Relaxed surfaces of La (Fm-3m)

Miller indices refer to the conventional cell with roughly a = 5.2 Å. A slab's termination, or an adsorbate's site, needn't be the most stable one. Unless it was free, the lattice is the bulk crystal's, which may come from another functional.

A (311) slab (La20), relaxed in r2SCAN+rVV10:
20
Lattice="3.6929 0 0 0 12.2478 0 0 0 31.3864" pbc="T T F"
La 0 12.162 8.175
La 1.846 9.502 9.355
La 0 3.244 9.495
La 1.846 0.59 11.089
La 0 6.646 11.108
La 0 10.024 12.344
La 1.846 3.879 12.523
La 0 1.142 14.116
La 1.846 7.255 14.138
La 0 4.487 15.646
La 1.846 10.544 15.741
La 0 7.776 17.249
La 1.846 1.642 17.27
La 0 11.153 18.864
La 1.846 5.008 19.042
La 0 2.193 20.298
La 1.846 8.386 20.278
La 1.846 11.787 21.891
La 0 5.529 22.031
La 1.846 2.87 23.211
